Relaxed structures from a DFT study of an O vacancy near the interface of amorphous HfO2 on monolayer WSe2

They can include metastable forms and reference structures, such as a clean host or a free molecule. Learned potentials proposed many of the starting structures, and made any amorphous part.

A periodic cell (H8Hf50O103Se32W16, charge +1, net moment 1 μB), relaxed in r2SCAN+rVV10:
209
Lattice="13.1978 0 0 0 11.4296 0 0 0 20.1295" pbc="T T T"
Se 8.673 0.694 1.545
Se 6.985 3.541 1.525
Se 10.331 3.539 1.546
Se 5.293 6.411 1.545
Se 8.655 6.43 1.521
Se 7.015 9.3 1.549
Se 2.021 0.679 1.617
Se 5.32 0.712 1.59
Se 11.961 0.694 1.586
Se 0.391 3.543 1.578
Se 3.654 3.517 1.594
Se 2.022 6.417 1.59
Se 11.966 6.403 1.568
Se 0.394 9.268 1.588
Se 3.651 9.311 1.605
Se 10.324 9.282 1.562
W 5.343 2.623 3.236
W 8.66 2.605 3.194
W 11.942 2.596 3.25
W 0.378 5.448 3.248
W 3.664 5.442 3.227
W 6.995 5.462 3.168
W 10.301 5.453 3.199
W 5.336 8.342 3.194
W 8.657 8.331 3.202
W 11.945 8.303 3.241
W 7.016 11.197 3.219
W 10.303 11.178 3.24
W 2.018 2.584 3.27
W 2.037 8.321 3.263
W 0.385 11.16 3.28
W 3.684 11.183 3.283
Se 7.031 3.58 4.845
Se 5.344 6.42 4.818
Se 8.636 6.408 4.837
Se 5.383 0.729 4.92
Se 8.654 0.719 4.891
Se 11.929 0.699 4.931
Se 0.37 3.558 4.929
Se 3.672 3.552 4.904
Se 10.277 3.566 4.885
Se 2.022 6.402 4.899
Se 11.92 6.398 4.909
Se 0.381 9.247 4.936
Se 3.712 9.258 4.921
Se 6.999 9.275 4.865
Se 10.288 9.264 4.902
Se 2.031 0.686 4.954
H 5.857 6.596 7.021
O 5.411 3.446 7.246
H 2.787 5.686 7.186
H 8.448 6.984 7.322
H 0.354 0.357 7.534
O 3.511 6.068 7.699
O 0.106 10.87 7.741
O 0.957 2.104 7.764
O 11 2.454 7.837
O 6.138 6.264 7.89
Hf 5.963 1.724 8.038
O 8.368 7.674 7.996
O 2.801 9.418 8.185
O 4.012 0.983 8.261
O 7.978 1.345 8.432
O 13.119 5.04 8.483
Hf 12.694 3.174 8.62
O 1.052 7.663 8.556
Hf 4.97 4.689 8.729
O 11.928 8.618 8.899
O 6.024 11.155 8.883
O 10.673 6.367 9.011
Hf 2.391 1.893 9.082
Hf 3.022 7.55 9.079
Hf 0.653 9.645 9.116
O 3.143 3.831 9.2
Hf 9.91 1.991 9.343
Hf 9.99 8.231 9.284
O 5.044 8.611 9.266
Hf 4.077 10.506 9.264
Hf 12.728 6.692 9.532
Hf 6.779 7.457 9.465
O 8.769 3.719 9.591
O 5.789 2.868 9.665
O 9.857 11.164 9.704
O 8.089 9.158 9.829
Hf 7.799 11.191 9.819
O 2.097 11.412 9.82
O 4.285 6.262 10.13
O 6.532 5.377 10.209
O 0.79 2.851 10.251
O 11.3 3.618 10.317
O 11.671 1.3 10.369
Hf 9.921 5.158 10.574
O 1.755 6.203 10.613
O 2.268 9.036 10.627
O 8.799 7.004 10.731
O 13.048 10.55 10.938
Hf 7.244 3.392 10.981
O 8.349 1.413 11.082
O 3.152 2.128 11.141
Hf 2.275 4.278 11.058
O 13.151 7.985 11.166
O 10.488 8.941 11.203
O 11.577 6.039 11.375
O 4.297 10.782 11.352
Hf 11.139 11.041 11.359
O 6.399 7.842 11.579
O 7.035 10.479 11.633
Hf 12.576 2.569 11.842
Hf 1.692 10.956 11.846
Hf 5.232 6.082 11.898
Hf 8.441 8.716 12.046
O 8.826 4.327 12.098
Hf 1.752 7.695 12.119
O 6.244 1.937 12.222
O 3.739 4.728 12.335
Hf 4.36 1.282 12.416
O 0.788 4.166 12.401
O 3.844 7.816 12.469
O 6.294 4.441 12.569
Hf 11.718 7.614 12.626
Hf 5.291 9.383 12.588
O 0.753 1.206 12.668
O 9.339 10.658 12.846
O 11.259 1.106 12.874
Hf 7.615 0.575 12.96
O 1.37 9.448 13.184
O 11.667 3.639 13.345
O 2.957 0.142 13.378
O 0.432 6.971 13.521
O 9.761 8.086 13.511
O 11.958 9.495 13.632
O 7.164 8.972 13.699
O 5.689 11.347 13.652
O 8.503 2.22 13.818
Hf 7.876 4.243 13.922
O 3.669 2.487 13.967
Hf 13.124 4.995 14.114
O 11.389 6.182 14.136
O 5.257 6.335 14.084
O 7.997 6.253 14.088
Hf 10.474 2.307 14.313
Hf 4.33 4.352 14.396
Hf 1.861 1.533 14.468
O 2.75 5.58 14.599
O 4.8 9.024 14.609
Hf 10.288 10.008 14.679
O 0.613 3.084 14.831
O 6.282 3.89 15.086
Hf 6.644 7.566 15.073
Hf 0.346 9.442 15.082
O 9.587 4.249 15.17
Hf 9.738 6.538 15.18
Hf 3.514 7.287 15.254
O 9.912 0.573 15.437
O 1.225 11.254 15.474
Hf 5.519 10.741 15.579
O 2.056 8.585 15.76
O 10.123 8.435 15.952
O 11.884 10.433 15.956
O 11.453 2.502 16.122
O 13.113 5.176 16.127
O 7.943 6.894 16.444
O 5.208 7.233 16.435
O 2.254 2.102 16.474
O 4.237 3.964 16.488
O 6.162 1.06 16.614
O 6.774 9.534 16.583
O 12.875 8.066 16.789
O 3.966 11.124 16.812
O 8.128 2.864 16.928
Hf 0.218 3.21 16.898
Hf 8.326 0.805 17.1
Hf 6.209 3.446 17.079
O 10.202 5.873 17.091
O 2.974 6.595 17.076
Hf 11.36 0.549 17.253
Hf 10.079 3.75 17.273
Hf 1.911 0.201 17.453
O 9.578 10.649 17.531
O 0.056 1.202 17.652
Hf 1.693 8.024 17.816
Hf 10.763 8.913 17.85
Hf 12.375 6.139 17.88
O 6.428 5.185 18.034
O 9.959 1.743 18.087
Hf 3.212 3.153 18.062
O 11.893 4.111 18.145
Hf 4.735 6.545 18.243
O 1.415 3.81 18.331
Hf 8.144 6.457 18.336
O 1.377 9.965 18.304
Hf 5.09 0.518 18.432
O 5.237 2.591 18.618
O 8.87 8.347 18.65
Hf 7.134 9.497 18.581
O 7.264 0.139 18.69
O 11.857 10.481 18.696
O 3.116 1.173 18.796
O 0.808 6.628 18.841
H 12.818 10.321 18.826
O 8.996 4.605 18.922
O 11.294 7.409 18.944
O 6.462 7.561 18.893
O 3.577 8.128 18.933
O 3.644 4.995 19.118
H 4.099 8.962 19.13
O 5.254 10.081 19.098
H 2.723 5.31 19.233
H 8.506 4.012 19.509

A periodic cell (H8Hf50O103Se32W16, charge +2), relaxed in r2SCAN+rVV10:
209
Lattice="13.1978 0 0 0 11.4296 0 0 0 20.1295" pbc="T T T"
Se 8.652 0.678 1.534
Se 6.962 3.526 1.512
Se 10.309 3.523 1.536
Se 5.263 6.394 1.538
Se 8.631 6.413 1.503
Se 6.986 9.283 1.54
Se 1.994 0.664 1.617
Se 5.293 0.7 1.578
Se 11.94 0.678 1.583
Se 0.371 3.526 1.582
Se 3.626 3.5 1.593
Se 1.994 6.401 1.592
Se 11.947 6.384 1.565
Se 0.372 9.251 1.588
Se 3.62 9.29 1.603
Se 10.305 9.266 1.553
W 5.322 2.607 3.227
W 8.637 2.59 3.181
W 11.917 2.58 3.246
W 3.64 5.425 3.224
W 6.97 5.447 3.154
W 10.277 5.436 3.189
W 5.309 8.324 3.186
W 8.634 8.314 3.187
W 11.921 8.287 3.236
W 6.991 11.183 3.204
W 10.278 11.162 3.231
W 1.997 2.567 3.274
W 0.354 5.43 3.251
W 2.011 8.304 3.265
W 0.361 11.142 3.279
W 3.662 11.165 3.274
Se 7.009 3.567 4.83
Se 5.324 6.402 4.81
Se 8.611 6.394 4.823
Se 6.976 9.26 4.85
Se 5.362 0.711 4.908
Se 8.626 0.704 4.879
Se 11.903 0.681 4.926
Se 0.344 3.538 4.931
Se 3.658 3.534 4.905
Se 10.25 3.55 4.877
Se 2.001 6.384 4.902
Se 11.89 6.382 4.905
Se 0.354 9.231 4.937
Se 3.69 9.242 4.916
Se 10.26 9.247 4.891
Se 2.011 0.665 4.952
H 5.853 6.67 7.024
H 2.866 5.718 7.145
O 5.491 3.409 7.271
H 8.521 7.062 7.279
H 0.431 0.379 7.53
O 3.569 6.078 7.704
O 0.191 10.889 7.739
O 1.039 2.107 7.764
O 11.092 2.442 7.841
O 6.163 6.317 7.873
O 8.446 7.723 7.983
Hf 6.026 1.706 8.101
O 2.915 9.393 8.191
O 4.092 0.95 8.296
O 13.193 5.088 8.439
O 8.04 1.34 8.502
Hf 12.786 3.219 8.575
O 1.114 7.7 8.555
Hf 5.042 4.698 8.709
O 11.998 8.652 8.899
O 10.746 6.39 9.027
O 6.091 11.127 8.972
Hf 2.465 1.876 9.092
Hf 3.056 7.529 9.1
Hf 0.711 9.675 9.129
O 3.234 3.775 9.172
Hf 10.074 8.256 9.28
Hf 4.135 10.477 9.312
Hf 10.021 1.984 9.358
O 5.07 8.516 9.385
Hf 12.803 6.709 9.545
Hf 6.891 7.458 9.458
O 8.852 3.703 9.622
O 5.874 2.893 9.708
O 9.944 11.175 9.737
O 2.165 11.395 9.819
O 8.167 9.176 9.871
Hf 7.876 11.206 9.899
O 0.887 2.914 10.228
O 6.52 5.484 10.16
O 4.091 6.017 10.22
O 11.402 3.636 10.28
O 11.753 1.311 10.42
Hf 9.998 5.165 10.583
O 1.656 6.237 10.624
O 2.328 9.058 10.628
O 8.832 6.99 10.707
Hf 7.358 3.305 11.011
Hf 2.405 4.377 10.995
O 13.137 10.586 10.953
O 8.435 1.409 11.155
O 3.238 2.062 11.168
O 13.175 8.049 11.177
O 10.552 8.9 11.205
O 11.647 6.047 11.388
O 4.327 10.781 11.426
Hf 11.218 11.037 11.393
O 6.451 7.828 11.609
O 7.079 10.484 11.705
Hf 12.714 2.623 11.796
Hf 5.251 6.073 11.875
Hf 1.79 10.993 11.858
Hf 8.473 8.694 12.031
O 8.918 4.341 12.123
Hf 1.769 7.757 12.118
O 6.345 1.91 12.323
O 0.926 4.183 12.403
O 3.796 4.673 12.396
O 3.877 7.8 12.434
Hf 4.444 1.292 12.488
O 6.383 4.461 12.482
Hf 11.753 7.638 12.627
Hf 5.356 9.38 12.589
O 0.819 1.227 12.672
O 9.419 10.608 12.734
O 11.287 1.148 12.915
Hf 7.766 0.536 13.111
O 11.757 3.776 13.233
O 1.384 9.502 13.195
O 3.022 0.144 13.466
O 0.474 7.027 13.527
O 9.773 8.07 13.523
O 11.933 9.51 13.638
O 7.219 8.946 13.739
O 8.611 2.292 13.793
O 5.8 11.334 13.773
Hf 7.84 4.24 13.901
O 3.684 2.484 14.029
Hf 0.066 5.071 14.106
O 7.987 6.238 14.099
O 5.222 6.296 14.091
Hf 10.588 2.528 14.164
O 11.456 6.212 14.166
Hf 4.253 4.376 14.427
Hf 1.873 1.54 14.483
O 2.628 5.59 14.587
O 4.774 8.992 14.583
Hf 10.132 9.978 14.67
O 0.577 3.084 14.832
O 6.222 3.873 15.047
O 8.622 0.022 15.078
O 9.615 4.295 15.135
Hf 9.759 6.528 15.149
Hf 6.62 7.534 15.061
Hf 0.265 9.55 15.065
Hf 3.44 7.303 15.239
O 1.179 11.308 15.534
Hf 5.348 10.685 15.628
O 1.988 8.611 15.729
O 11.693 10.781 15.771
O 11.302 2.316 16.034
O 10.125 8.425 15.963
O 13.097 5.19 16.14
O 7.932 6.921 16.442
O 5.151 7.259 16.418
O 2.222 2.129 16.506
O 4.198 4.023 16.527
O 6.111 0.976 16.59
O 6.694 9.594 16.619
O 8.075 2.815 16.838
O 12.787 8.291 16.772
Hf 0.21 3.201 16.882
O 3.856 11.105 16.875
Hf 6.178 3.472 17.05
Hf 8.258 0.742 17.088
O 10.189 5.839 17.069
O 2.905 6.616 17.052
Hf 9.985 3.713 17.209
Hf 11.391 0.548 17.417
O 9.659 10.711 17.426
Hf 1.881 0.229 17.517
O 0.05 1.256 17.76
Hf 1.609 8.063 17.774
Hf 12.294 6.032 17.893
Hf 10.737 8.88 17.856
O 6.401 5.205 17.985
O 9.892 1.731 18.058
Hf 3.18 3.191 18.09
O 11.825 4.013 18.08
Hf 4.67 6.551 18.215
O 1.371 3.876 18.289
Hf 8.11 6.476 18.33
O 1.349 9.989 18.361
Hf 5.059 0.536 18.459
O 5.228 2.602 18.584
O 8.806 8.401 18.626
Hf 7.015 9.474 18.632
O 7.233 0.112 18.697
O 11.905 10.402 18.691
O 3.096 1.22 18.831
O 0.714 6.666 18.781
H 12.871 10.223 18.812
O 8.936 4.582 18.855
O 11.212 7.343 18.91
O 6.399 7.539 18.895
O 3.506 8.129 18.894
O 3.601 5.018 19.137
O 5.166 10.105 19.139
H 3.989 8.961 19.15
H 2.691 5.342 19.295
H 8.471 4.007 19.482

A periodic cell (H8Hf50O103Se32W16), relaxed in r2SCAN+rVV10:
209
Lattice="13.1978 0 0 0 11.4296 0 0 0 20.1295" pbc="T T T"
Se 5.303 0.718 1.37
Se 6.951 3.517 1.531
Se 10.317 3.504 1.528
Se 5.276 6.419 1.521
Se 8.64 6.404 1.461
Se 10.339 9.253 1.527
Se 2.041 0.633 1.648
Se 8.636 0.649 1.567
Se 11.964 0.677 1.555
Se 0.401 3.507 1.576
Se 3.674 3.486 1.618
Se 2.017 6.386 1.585
Se 11.97 6.353 1.56
Se 0.391 9.234 1.572
Se 3.629 9.334 1.632
Se 7.017 9.329 1.555
W 6.981 5.494 3.141
W 5.341 2.422 3.231
W 8.653 2.584 3.178
W 11.936 2.568 3.237
W 0.386 5.407 3.248
W 10.275 5.424 3.174
W 3.681 5.459 3.222
W 5.325 8.33 3.178
W 8.7 8.281 3.163
W 11.942 8.272 3.22
W 10.338 11.127 3.215
W 6.825 11.289 3.211
W 2.013 2.557 3.273
W 1.997 8.283 3.257
W 0.345 11.111 3.268
W 3.85 11.259 3.268
Se 8.63 0.672 4.845
Se 7 3.561 4.8
Se 5.352 6.431 4.816
Se 8.627 6.39 4.827
Se 7.014 9.292 4.807
Se 2.059 0.631 4.917
Se 11.92 0.677 4.929
Se 0.365 3.52 4.93
Se 3.703 3.521 4.876
Se 10.261 3.54 4.865
Se 2.026 6.373 4.906
Se 11.903 6.362 4.884
Se 0.364 9.212 4.929
Se 10.289 9.23 4.879
Se 3.705 9.277 4.888
Se 5.423 0.737 5.137
H 3.008 5.835 6.992
H 5.933 6.615 7.016
O 5.481 3.424 7.296
H 8.514 7.125 7.255
H 0.443 0.368 7.497
O 3.579 6.077 7.739
O 1.05 2.116 7.793
O 0.193 10.898 7.764
O 11.091 2.452 7.864
O 6.2 6.295 7.896
Hf 6.035 1.68 8.028
O 8.445 7.748 7.996
O 2.912 9.401 8.213
O 4.102 0.956 8.336
O 8.049 1.333 8.513
O 13.185 5.088 8.485
Hf 12.79 3.215 8.591
O 1.11 7.704 8.574
Hf 5.054 4.686 8.733
O 11.996 8.664 8.921
O 10.742 6.402 9.043
O 6.094 11.128 8.988
Hf 2.476 1.882 9.114
Hf 3.058 7.529 9.098
Hf 0.721 9.683 9.141
O 3.245 3.775 9.225
Hf 10.071 8.268 9.29
Hf 4.143 10.478 9.331
Hf 10.014 1.983 9.368
O 5.077 8.52 9.388
Hf 6.892 7.462 9.467
O 8.852 3.702 9.639
Hf 12.797 6.72 9.564
O 5.898 2.89 9.701
O 9.943 11.171 9.757
O 2.167 11.395 9.832
O 8.165 9.183 9.896
Hf 7.869 11.213 9.914
O 6.52 5.492 10.194
O 4.091 6.046 10.241
O 0.889 2.918 10.254
O 11.397 3.637 10.311
O 11.757 1.31 10.423
Hf 9.991 5.169 10.595
O 1.648 6.241 10.646
O 2.335 9.06 10.643
O 8.828 6.995 10.719
Hf 7.342 3.299 11.015
Hf 2.393 4.392 11.017
O 13.139 10.593 10.967
O 8.432 1.409 11.168
O 3.23 2.035 11.198
O 13.173 8.054 11.198
O 10.55 8.903 11.222
O 11.638 6.054 11.402
Hf 11.22 11.038 11.407
O 4.337 10.773 11.45
O 6.446 7.835 11.63
O 7.081 10.485 11.733
Hf 12.706 2.629 11.81
Hf 5.253 6.082 11.895
Hf 1.793 11.008 11.867
O 8.911 4.361 12.136
Hf 1.774 7.769 12.136
Hf 8.477 8.693 12.053
O 6.343 1.905 12.343
O 0.917 4.189 12.428
O 3.788 4.685 12.413
Hf 4.448 1.281 12.512
O 6.367 4.454 12.499
O 3.875 7.809 12.482
Hf 11.755 7.638 12.649
Hf 5.365 9.381 12.636
O 0.816 1.232 12.693
O 9.424 10.608 12.762
O 11.285 1.162 12.909
Hf 7.762 0.532 13.132
O 1.383 9.513 13.188
O 11.759 3.779 13.257
O 3.02 0.144 13.483
O 0.48 7.023 13.539
O 9.777 8.055 13.539
O 11.924 9.509 13.651
O 8.608 2.293 13.796
O 7.231 8.931 13.766
O 5.8 11.328 13.813
Hf 7.836 4.245 13.909
O 3.694 2.488 14.047
Hf 0.075 5.074 14.142
O 7.991 6.235 14.143
O 5.239 6.304 14.118
Hf 10.583 2.529 14.173
O 11.469 6.202 14.179
Hf 4.261 4.383 14.443
Hf 1.882 1.546 14.497
O 2.631 5.593 14.603
O 4.795 8.995 14.625
Hf 10.124 9.983 14.707
O 0.58 3.087 14.842
O 8.596 0.022 15.082
O 6.225 3.872 15.065
O 9.602 4.279 15.136
Hf 6.65 7.54 15.128
Hf 0.267 9.586 15.069
Hf 9.783 6.506 15.18
Hf 3.458 7.311 15.249
O 1.19 11.331 15.549
O 2.01 8.629 15.702
Hf 5.372 10.684 15.691
O 11.686 10.861 15.715
O 11.303 2.321 16.038
O 10.155 8.404 15.98
O 13.068 5.167 16.189
O 5.161 7.246 16.448
O 2.21 2.146 16.523
O 4.193 4.031 16.537
O 7.974 6.87 16.5
O 6.123 0.976 16.627
O 6.728 9.564 16.643
O 12.825 8.446 16.739
O 8.072 2.808 16.852
Hf 0.215 3.158 16.89
O 3.852 11.117 16.888
O 10.316 5.77 17.036
Hf 8.253 0.729 17.101
Hf 6.178 3.488 17.072
O 2.9 6.635 17.055
Hf 9.979 3.689 17.214
Hf 11.391 0.536 17.418
O 9.675 10.686 17.37
Hf 1.905 0.226 17.537
Hf 1.584 8.09 17.748
O 0.052 1.234 17.762
Hf 10.74 8.85 17.88
O 6.376 5.212 18.021
Hf 12.3 5.884 18
O 9.884 1.701 18.055
Hf 3.17 3.212 18.112
O 11.815 3.895 18.146
O 1.348 3.901 18.285
Hf 4.639 6.569 18.25
Hf 8.064 6.479 18.418
O 1.369 10.003 18.392
Hf 5.066 0.559 18.547
O 5.212 2.631 18.582
O 8.809 8.396 18.637
O 7.254 0.105 18.719
Hf 7.018 9.483 18.703
O 11.898 10.391 18.685
O 3.091 1.245 18.84
O 8.936 4.585 18.843
O 0.707 6.698 18.76
H 12.864 10.226 18.831
O 11.221 7.293 18.884
O 6.383 7.545 18.92
O 3.471 8.136 18.902
O 3.591 5.025 19.15
O 5.154 10.083 19.081
H 3.939 8.963 19.188
H 2.705 5.352 19.403
H 8.53 4.024 19.524

A periodic cell (H8Hf50O103Se32W16), relaxed in r2SCAN+rVV10:
209
Lattice="13.1978 0 0 0 11.4296 0 0 0 20.1295" pbc="T T T"
Se 8.67 0.66 1.545
Se 6.985 3.51 1.53
Se 10.332 3.509 1.546
Se 8.656 6.401 1.525
Se 2.023 0.649 1.621
Se 5.324 0.68 1.597
Se 11.963 0.663 1.59
Se 0.394 3.511 1.582
Se 3.657 3.485 1.6
Se 2.026 6.386 1.595
Se 5.295 6.38 1.551
Se 11.966 6.373 1.569
Se 0.395 9.238 1.591
Se 10.322 9.249 1.566
Se 3.655 9.279 1.608
Se 7.014 9.265 1.555
W 5.346 2.591 3.244
W 8.661 2.573 3.195
W 3.666 5.411 3.232
W 6.997 5.43 3.173
W 10.303 5.422 3.202
W 5.337 8.31 3.2
W 8.657 8.299 3.209
W 11.946 8.273 3.245
W 10.303 11.147 3.241
W 7.016 11.162 3.225
W 2.021 2.553 3.276
W 11.943 2.567 3.253
W 0.38 5.418 3.25
W 2.038 8.29 3.267
W 0.387 11.13 3.285
W 3.687 11.151 3.287
Se 7.035 3.548 4.848
Se 5.345 6.386 4.823
Se 8.639 6.375 4.843
Se 5.384 0.696 4.925
Se 8.656 0.688 4.893
Se 11.93 0.669 4.934
Se 0.371 3.528 4.933
Se 3.676 3.52 4.913
Se 10.277 3.535 4.887
Se 2.023 6.371 4.904
Se 11.921 6.367 4.912
Se 0.382 9.217 4.94
Se 3.712 9.226 4.926
Se 6.999 9.242 4.874
Se 10.29 9.234 4.905
Se 2.033 0.655 4.959
H 5.801 6.689 7.051
H 2.802 5.693 7.208
O 5.455 3.434 7.256
H 8.5 7.015 7.323
H 0.374 0.362 7.539
O 3.531 6.091 7.702
O 0.139 10.864 7.712
O 0.956 2.092 7.765
O 11.004 2.492 7.831
O 6.124 6.323 7.889
O 8.411 7.707 7.993
Hf 5.972 1.724 8.086
O 2.845 9.382 8.187
O 4.033 0.964 8.271
O 7.98 1.353 8.451
O 13.122 5.055 8.481
Hf 12.707 3.182 8.622
O 1.055 7.681 8.551
Hf 5 4.707 8.719
O 11.946 8.644 8.915
O 6.04 11.136 8.932
O 10.695 6.389 9.034
Hf 2.404 1.89 9.08
O 3.176 3.796 9.135
Hf 3.002 7.525 9.127
Hf 0.659 9.659 9.119
Hf 10.019 8.256 9.31
Hf 4.085 10.484 9.281
Hf 9.943 2.012 9.36
O 5.019 8.524 9.359
Hf 6.843 7.473 9.48
O 8.791 3.747 9.597
Hf 12.748 6.698 9.564
O 5.819 2.901 9.694
O 9.883 11.197 9.721
O 8.119 9.187 9.847
O 2.104 11.397 9.793
Hf 7.822 11.221 9.874
O 0.848 2.914 10.237
O 6.5 5.475 10.172
O 4.08 6.029 10.217
O 11.745 1.33 10.311
O 11.322 3.643 10.325
Hf 9.938 5.179 10.604
O 1.64 6.244 10.61
O 2.26 9.042 10.621
O 8.802 7.018 10.726
O 13.067 10.58 10.935
Hf 7.314 3.318 11.007
Hf 2.365 4.363 10.999
O 8.405 1.454 11.079
O 3.185 2.103 11.119
O 13.126 8.029 11.197
O 10.49 8.972 11.224
O 11.586 6.067 11.401
O 4.275 10.768 11.354
Hf 11.17 11.09 11.366
O 6.405 7.829 11.593
O 7.056 10.487 11.669
Hf 12.643 2.635 11.822
Hf 1.72 10.997 11.834
Hf 5.232 6.056 11.894
O 8.874 4.314 12.123
Hf 1.721 7.741 12.136
Hf 8.448 8.736 12.07
O 6.293 1.892 12.263
Hf 4.389 1.291 12.427
O 0.877 4.231 12.383
O 3.76 4.67 12.391
O 3.826 7.796 12.431
O 6.346 4.433 12.503
Hf 5.278 9.362 12.585
O 0.773 1.24 12.663
Hf 11.698 7.656 12.665
O 11.267 1.212 12.782
O 9.351 10.665 12.888
Hf 7.627 0.504 13.116
O 1.37 9.499 13.17
O 11.776 3.697 13.348
O 2.964 0.158 13.372
O 9.732 8.04 13.508
O 0.436 7.089 13.601
O 5.639 11.3 13.621
O 7.147 8.963 13.712
O 11.905 9.528 13.658
O 8.52 2.222 13.83
Hf 7.841 4.217 13.927
O 3.691 2.471 13.994
Hf 0.03 5.043 14.13
O 7.97 6.221 14.087
O 5.218 6.295 14.064
O 11.436 6.189 14.153
Hf 10.512 2.392 14.257
Hf 4.257 4.36 14.438
Hf 1.876 1.526 14.473
O 2.658 5.603 14.594
O 4.786 8.985 14.597
O 0.691 3.126 14.84
Hf 10.208 10.035 14.797
O 6.222 3.879 15.062
O 9.603 4.256 15.131
Hf 6.63 7.537 15.069
Hf 0.322 9.417 15.062
Hf 9.745 6.489 15.154
O 10.113 0.659 15.332
Hf 3.484 7.294 15.262
Hf 5.608 10.723 15.545
O 1.219 11.243 15.457
O 2.047 8.598 15.781
O 10.181 8.34 15.94
O 11.912 10.354 16.008
O 11.497 2.574 16.094
O 13.143 5.187 16.154
O 7.944 6.861 16.429
O 5.189 7.133 16.408
O 2.276 2.086 16.49
O 4.214 3.983 16.531
O 6.105 1.109 16.596
O 6.703 9.375 16.563
O 8.124 2.859 16.842
O 12.88 8.039 16.828
O 3.999 11.101 16.807
Hf 8.284 0.773 16.874
Hf 0.24 3.213 16.9
Hf 6.198 3.404 17.058
O 10.188 5.833 17.095
O 2.95 6.591 17.085
Hf 11.374 0.584 17.159
O 9.581 10.584 17.167
Hf 10.084 3.716 17.26
Hf 1.94 0.159 17.426
O 0.07 1.191 17.613
Hf 1.677 8.017 17.835
Hf 10.801 8.903 17.799
Hf 12.37 6.119 17.9
O 9.945 1.693 17.999
O 6.447 5.145 18.028
Hf 3.212 3.121 18.094
O 11.894 4.095 18.161
Hf 4.742 6.496 18.23
Hf 8.17 6.431 18.31
O 1.385 9.959 18.329
Hf 5.095 0.497 18.399
O 1.417 3.781 18.369
O 7.316 0.068 18.524
Hf 7.116 9.449 18.521
O 5.242 2.571 18.635
O 8.88 8.359 18.605
O 11.729 10.547 18.707
O 3.123 1.136 18.8
O 8.992 4.562 18.919
O 0.798 6.618 18.875
O 11.276 7.404 18.936
O 6.47 7.51 18.889
O 3.602 8.097 18.931
H 12.674 10.429 18.925
O 3.638 4.978 19.141
H 4.114 8.928 19.142
O 5.28 10.084 19.129
H 2.716 5.296 19.236
H 8.465 3.973 19.476
